Relaxed surfaces of CaTa2O4 (P-6m2)

Miller indices refer to the conventional cell with roughly a = 5.8 Å, c = 6.0 Å. A slab's termination, or an adsorbate's site, needn't be the most stable one. Unless it was free, the lattice is the bulk crystal's, which may come from another functional.

A (0001) slab (8 Ca, 32 O and 16 Ta atoms), relaxed in r2SCAN:
56
Lattice="5.8216 0 0 0 10.0834 0 0 0 26.9681" pbc="T T F"
Ca 0 1.736 7.792
Ca 0 6.772 7.803
O 0 0.067 9.193
O 1.443 2.565 9.198
O 4.379 2.565 9.198
O 0 5.117 9.209
O 2.911 5.114 9.248
O 1.431 7.61 9.206
O 4.39 7.61 9.206
O 2.911 0.08 9.265
Ta 2.911 8.468 10.445
Ta 1.457 0.884 10.52
Ta 4.365 0.884 10.52
Ta 0 3.431 10.483
Ta 2.911 3.439 10.473
Ta 1.486 5.922 10.524
Ta 4.336 5.922 10.524
Ta 0 8.489 10.521
O 2.911 0.038 11.847
O 0 0.066 11.761
O 1.448 2.593 11.835
O 4.374 2.593 11.835
O 2.911 5.079 11.766
O 1.473 7.635 11.839
O 4.349 7.635 11.839
O 0 5.091 11.851
Ca 2.911 1.754 13.483
Ca 0 3.418 13.489
Ca 0 6.796 13.485
Ca 2.911 8.46 13.479
O 2.911 0.049 15.117
O 1.438 2.593 15.129
O 4.384 2.593 15.129
O 0 5.079 15.121
O 1.463 7.634 15.134
O 4.359 7.634 15.134
O 0 0.037 15.202
O 2.911 5.107 15.207
Ta 1.425 0.88 16.444
Ta 4.397 0.88 16.444
Ta 2.911 3.448 16.447
Ta 1.454 5.925 16.448
Ta 4.368 5.925 16.448
Ta 0 3.426 16.524
Ta 0 8.481 16.495
Ta 2.911 8.472 16.485
O 0 0.072 17.72
O 0 5.122 17.703
O 2.911 0.075 17.759
O 1.48 2.568 17.762
O 4.342 2.568 17.762
O 2.911 5.109 17.775
O 1.468 7.607 17.771
O 4.354 7.607 17.771
Ca 2.911 1.73 19.165
Ca 2.911 6.777 19.176

A (0001) slab (4 Ca, 16 O and 8 Ta atoms), relaxed in r2SCAN with the first 13 atoms held:
28
Lattice="5.8216 0 0 -2.9108 5.0417 0 0 0 25.3214" pbc="T T F"
O -1.447 2.526 10.191
O 1.447 2.526 10.191
O 0 5.032 10.191
Ca 2.911 1.681 11.837
Ca 0 3.361 11.837
O -1.447 2.526 13.484
O 1.447 2.526 13.484
O 0 5.032 13.484
O 0 0 13.553
Ta 1.43 0.826 14.824
Ta 4.391 0.826 14.824
Ta 0 3.361 14.824
Ta 2.911 3.39 14.824
O 0 0 7.663
O 2.911 0.021 7.686
O 1.474 2.51 7.686
O 4.348 2.51 7.686
Ta 1.434 0.828 8.847
Ta 4.387 0.828 8.847
Ta 0 3.361 8.803
Ta 2.911 3.385 8.847
O 0 0 10.11
O 0 0 16.091
O -1.432 2.534 16.178
O 1.432 2.534 16.178
O 0 5.015 16.178
Ca 2.911 1.681 17.684
Ca 0 3.361 17.885
